Relaxed surfaces of Pb3Zr2TiO9 (P3m1)

Miller indices refer to the conventional cell with roughly a = 5.9 Å, c = 7.3 Å. A slab's termination, or an adsorbate's site, needn't be the most stable one. Unless it was free, the lattice is the bulk crystal's, which may come from another functional.

A (10-10) slab (27 O, 9 Pb, 3 Ti and 6 Zr atoms), relaxed in r2SCAN+rVV10 with the first 20 atoms held:
45
Lattice="5.7695 0 0 0 7.1627 0 0 0 29.9896" pbc="T T F"
Ti 2.885 1.464 11.719
Pb 2.885 4.7 11.719
O 0 5.284 11.793
O 1.538 2.84 12.497
O 4.231 2.84 12.497
Pb 0 0.013 13.385
O 2.885 0.568 13.387
Zr 0 3.818 13.385
O 1.378 5.284 14.18
O 4.391 5.284 14.18
Pb 2.885 2.406 15.05
Zr 2.885 6.294 15.05
O 0 2.84 15.161
O 1.445 0.568 15.881
O 4.325 0.568 15.881
Ti 0 1.464 16.716
Pb 0 4.7 16.716
O 2.885 5.284 16.789
O 1.347 2.84 17.493
O 4.423 2.84 17.493
O 3.345 2.714 7.175
Pb 3.588 0.613 7.572
O 5.51 0.687 8.562
Zr 2.898 4.007 8.567
O 1.282 5.104 8.908
O 4.233 5.292 9.167
Zr 0.047 6.288 9.955
O 2.883 2.82 10.126
Pb 5.748 2.331 10.208
O 1.437 0.546 10.883
O 4.364 0.569 11.034
Pb 2.794 7.129 18.341
O 5.768 0.563 18.36
Zr 2.876 3.884 18.374
O 1.42 5.304 19.01
O 4.215 5.282 19.219
Pb 5.732 2.319 19.862
O 2.853 2.892 20.225
Zr 5.755 6.116 20.238
O 1.432 0.454 20.777
O 4.418 0.52 20.972
Ti 2.854 1.411 21.373
O 0.391 4.784 21.605
Pb 2.504 4.443 22.15
O 2.581 2.313 22.854

A (11-20) slab (36 O, 12 Pb, 4 Ti and 8 Zr atoms), relaxed in r2SCAN+rVV10 with the first 24 atoms held:
60
Lattice="7.1627 0 0 0 9.9931 0 0 0 26.7304" pbc="T T F"
O 0.568 0.003 11.923
Pb 2.406 1.666 11.923
Zr 6.294 1.666 11.923
O 5.284 3.405 11.923
Pb 0.013 4.997 11.923
Zr 3.818 4.997 11.923
O 2.84 6.773 11.923
Ti 1.464 8.328 11.923
Pb 4.7 8.328 11.923
O 5.284 5.792 13.301
O 2.84 9.105 13.27
O 5.284 0.796 13.429
O 0.568 2.497 13.363
O 0.568 7.493 13.368
O 2.84 4.109 13.461
Pb 0.013 0 14.808
Zr 3.818 0 14.808
O 2.84 1.776 14.808
Ti 1.464 3.331 14.808
Pb 4.7 3.331 14.808
O 0.568 4.999 14.808
Pb 2.406 6.662 14.808
Zr 6.294 6.662 14.808
O 5.284 8.401 14.808
Pb 2.677 7.1 6.964
O 3.022 9.113 7.581
O 4.82 5.827 7.822
O 0.635 7.481 7.811
O 0.33 4.493 8.676
O 2.669 1.879 8.755
Pb 5.108 3.841 8.881
Zr 6.253 6.729 8.858
O 5.391 8.548 9.008
Pb 0.473 9.474 9.033
Zr 3.835 0.081 9.088
Ti 1.598 3.326 9.312
O 5.283 0.961 10.322
O 2.869 4.234 10.254
O 5.427 5.636 10.499
O 0.629 2.548 10.619
O 0.433 7.63 10.557
O 2.819 9.285 10.567
O 0.629 7.544 16.112
O 5.427 0.639 16.231
O 0.433 2.634 16.174
O 2.819 4.288 16.163
O 5.283 5.958 16.408
O 2.869 9.23 16.477
Ti 1.598 8.322 17.419
Zr 3.835 5.078 17.643
O 5.391 3.551 17.722
Pb 0.473 4.478 17.698
Pb 5.108 8.838 17.85
Zr 6.253 1.732 17.873
O 2.669 6.876 17.975
O 0.33 9.49 18.054
O 4.82 0.831 18.908
O 0.635 2.485 18.919
O 3.022 4.116 19.149
Pb 2.677 2.104 19.766

A (0001) slab (36 O, 12 Pb, 4 Ti and 8 Zr atoms), relaxed in r2SCAN+rVV10 with the first 26 atoms held:
60
Lattice="5.7695 0 0 0 9.9931 0 0 0 29.3254" pbc="T T F"
O 0 1.592 12.216
O 1.506 4.201 12.216
O 4.263 4.201 12.216
O 2.885 6.588 12.216
O 1.378 9.197 12.216
O 4.391 9.197 12.216
Zr 0 3.331 13.226
Zr 2.885 8.328 13.226
Pb 0 0 14.107
Pb 2.885 4.997 14.107
O 1.44 2.5 14.663
O 4.329 2.5 14.663
O 0 4.994 14.663
O 1.445 7.496 14.663
O 4.325 7.496 14.663
O 2.885 9.99 14.663
Ti 2.885 1.666 15.558
Ti 0 6.662 15.558
Pb 0 3.331 16.501
Pb 2.885 8.328 16.501
O 1.538 0.888 16.934
O 4.231 0.888 16.934
O 2.885 3.221 16.934
O 1.347 5.885 16.934
O 4.423 5.885 16.934
O 0 8.217 16.934
Pb 4.333 4.116 7.134
O 2.679 1.551 7.338
O 5.379 6.092 7.384
O 0.255 3.135 7.976
Pb 3.085 9.679 8.473
Ti 1.756 2.445 8.563
Ti 5.719 6.777 8.957
O 2.943 3.732 9.22
O 5.768 8.609 9.23
O 1.519 1.078 9.833
O 1.346 6.119 9.946
O 4.18 0.868 9.971
O 4.414 6.179 10.068
Zr 0.025 9.98 10.746
Zr 2.857 5.067 10.766
Pb 3.057 1.521 11.838
Pb 5.742 6.487 12.115
Zr 2.881 5.005 17.956
Zr 0.025 0.012 18.064
Pb 2.838 1.554 18.777
Pb 0.024 6.673 18.804
O 2.842 6.843 18.954
O 0.094 1.775 19.216
O 1.721 9.458 19.17
O 4.357 4.52 19.436
O 1.624 4.416 19.535
O 4.629 9.308 19.669
Zr 0.052 3.468 20.217
Zr 2.935 8.231 20.258
O 4.397 7.16 21.435
O 1.632 7.999 21.718
Pb 3.502 5.135 21.764
O 5.264 3.793 22.042
Pb 5.572 8.981 21.955

A (10-10) slab (27 O, 9 Pb, 3 Ti and 6 Zr atoms), relaxed in r2SCAN+rVV10 with the first 18 atoms held:
45
Lattice="5.7695 0 0 0 7.1627 0 0 0 29.9896" pbc="T T F"
O 2.885 2.84 11.776
O 1.44 0.568 12.497
O 4.329 0.568 12.497
Ti 2.885 1.464 13.331
Pb 2.885 4.7 13.331
O 0 5.284 13.405
O 1.538 2.84 14.108
O 4.231 2.84 14.108
Pb 0 0.013 14.996
O 2.885 0.568 14.999
Zr 0 3.818 14.996
O 1.378 5.284 15.792
O 4.391 5.284 15.792
Pb 2.885 2.406 16.662
Zr 2.885 6.294 16.662
O 0 2.84 16.772
O 1.445 0.568 17.493
O 4.325 0.568 17.493
O 5.442 0.539 7.356
Pb 5.322 5.537 7.788
O 3.267 5.425 8.51
Ti 5.756 1.689 8.682
O 1.55 2.621 8.917
O 4.463 2.879 9.113
Zr 2.851 3.841 9.887
Pb 2.864 7.118 10.039
O 5.701 0.528 10.096
O 1.377 5.245 10.604
O 4.099 5.295 11.036
Zr 5.74 6.239 11.653
Pb 5.723 2.415 11.874
Ti 0.052 1.584 18.298
Pb 0.278 4.754 18.296
O 2.72 5.176 18.356
O 1.384 2.792 18.985
O 4.324 2.743 19.13
Pb 3.051 0.726 19.829
O 5.728 0.587 20.021
Zr 2.973 3.989 20.132
O 1.26 4.941 20.785
O 4.06 5.347 21.144
O 2.626 2.412 21.412
Zr 0.009 6.292 21.397
Pb 0.496 2.337 22.028
O 0.496 0.297 22.841

A (10-10) slab (45 O, 15 Pb, 5 Ti and 10 Zr atoms), relaxed in r2SCAN+rVV10 with the first 30 atoms held:
75
Lattice="5.7695 0 0 0 7.1627 0 0 0 39.9827" pbc="T T F"
Pb 2.885 2.406 15.05
Zr 2.885 6.294 15.05
O 0 2.84 15.161
O 1.445 0.568 15.881
O 4.325 0.568 15.881
Ti 0 1.464 16.716
Pb 0 4.7 16.716
O 2.885 5.284 16.789
O 1.347 2.84 17.493
O 4.423 2.84 17.493
Pb 2.885 0.013 18.381
O 0 0.568 18.384
Zr 2.885 3.818 18.381
O 1.506 5.284 19.177
O 4.263 5.284 19.177
Pb 0 2.406 20.047
Zr 0 6.294 20.047
O 2.885 2.84 20.157
O 1.44 0.568 20.878
O 4.329 0.568 20.878
Ti 2.885 1.464 21.712
Pb 2.885 4.7 21.712
O 0 5.284 21.786
O 1.538 2.84 22.49
O 4.231 2.84 22.49
Pb 0 0.013 23.378
O 2.885 0.568 23.38
Zr 0 3.818 23.378
O 1.378 5.284 24.173
O 4.391 5.284 24.173
O 3.409 2.728 7.211
Pb 3.699 0.616 7.461
O 5.564 0.691 8.559
Zr 2.914 3.97 8.633
O 1.234 4.999 8.835
O 4.183 5.371 9.122
Zr 0.068 6.236 9.875
Pb 0.002 2.323 10.219
O 2.931 2.756 10.164
O 1.466 0.47 10.889
O 4.423 0.539 11.088
Ti 2.89 1.389 11.716
O 5.764 5.254 11.705
Pb 2.927 4.729 11.93
O 1.503 2.779 12.471
O 4.194 2.85 12.547
Pb 5.736 0.014 13.199
O 2.876 0.552 13.41
Zr 0.019 3.811 13.379
O 1.457 5.217 14.103
O 4.378 5.285 14.113
Pb 2.894 2.403 25.042
Zr 2.885 6.293 25.024
O 5.746 2.855 25.173
O 4.296 0.594 25.849
O 1.431 0.543 25.872
Ti 5.763 1.441 26.706
O 2.971 5.244 26.75
Pb 5.73 4.739 26.759
O 1.354 2.799 27.554
O 4.429 2.864 27.598
O 5.702 0.545 28.332
Pb 2.83 7.139 28.337
Zr 2.85 3.903 28.388
O 1.379 5.324 28.945
O 4.183 5.324 29.242
Pb 5.715 2.368 29.812
Zr 5.754 6.151 30.232
O 2.875 2.938 30.26
O 1.462 0.46 30.707
O 4.427 0.545 30.974
Ti 2.855 1.426 31.364
O 0.407 4.807 31.582
Pb 2.495 4.432 32.191
O 2.543 2.287 32.861

A (10-10) slab (45 O, 15 Pb, 5 Ti and 10 Zr atoms), relaxed in r2SCAN+rVV10 with the first 27 atoms held:
75
Lattice="5.7695 0 0 0 7.1627 0 0 0 39.9827" pbc="T T F"
O 1.378 5.284 15.792
O 4.391 5.284 15.792
Pb 2.885 2.406 16.662
Zr 2.885 6.294 16.662
O 0 2.84 16.772
O 1.445 0.568 17.493
O 4.325 0.568 17.493
Ti 0 1.464 18.327
Pb 0 4.7 18.327
O 2.885 5.284 18.401
O 1.347 2.84 19.105
O 4.423 2.84 19.105
Pb 2.885 0.013 19.993
O 0 0.568 19.995
Zr 2.885 3.818 19.993
O 1.506 5.284 20.789
O 4.263 5.284 20.789
Pb 0 2.406 21.658
Zr 0 6.294 21.658
O 2.885 2.84 21.769
O 1.44 0.568 22.49
O 4.329 0.568 22.49
Ti 2.885 1.464 23.324
Pb 2.885 4.7 23.324
O 0 5.284 23.398
O 1.538 2.84 24.101
O 4.231 2.84 24.101
O 5.471 0.523 7.392
Pb 5.352 5.51 7.771
O 3.28 5.467 8.462
Ti 5.742 1.712 8.687
O 1.545 2.639 8.849
O 4.459 2.95 9.017
Zr 2.82 3.882 9.794
Pb 2.865 7.149 9.987
O 5.619 0.611 10.149
O 1.325 5.279 10.5
O 4.066 5.363 11.019
Zr 5.749 6.273 11.649
O 2.992 2.872 11.65
Pb 5.486 2.521 11.883
O 1.539 0.429 12.488
O 4.408 0.6 12.634
Pb 2.927 4.718 13.219
Ti 2.81 1.443 13.329
O 0.002 5.261 13.391
O 1.494 2.783 14.039
O 4.242 2.899 14.069
Pb 5.717 0.021 14.966
O 2.899 0.598 15.018
Zr 0.026 3.841 15.014
O 2.736 0.477 24.94
Zr 0.013 3.851 24.947
Pb 0.213 0.1 24.994
O 4.302 5.195 25.782
O 1.3 5.291 25.892
O 5.629 2.825 26.737
Zr 2.975 6.368 26.668
Pb 3.16 2.692 26.803
O 1.308 0.452 27.522
O 4.248 0.585 27.51
Pb 0.349 4.899 28.186
Ti 0.114 1.617 28.274
O 2.74 5.157 28.327
O 1.36 2.816 28.942
O 4.212 2.753 29.07
Pb 3.086 0.787 29.836
O 5.64 0.673 30.05
Zr 2.975 4.05 30.153
O 1.269 5.017 30.736
O 4.086 5.352 31.187
O 2.604 2.477 31.413
Zr 0.013 6.343 31.384
Pb 0.486 2.37 32.046
O 0.525 0.329 32.839
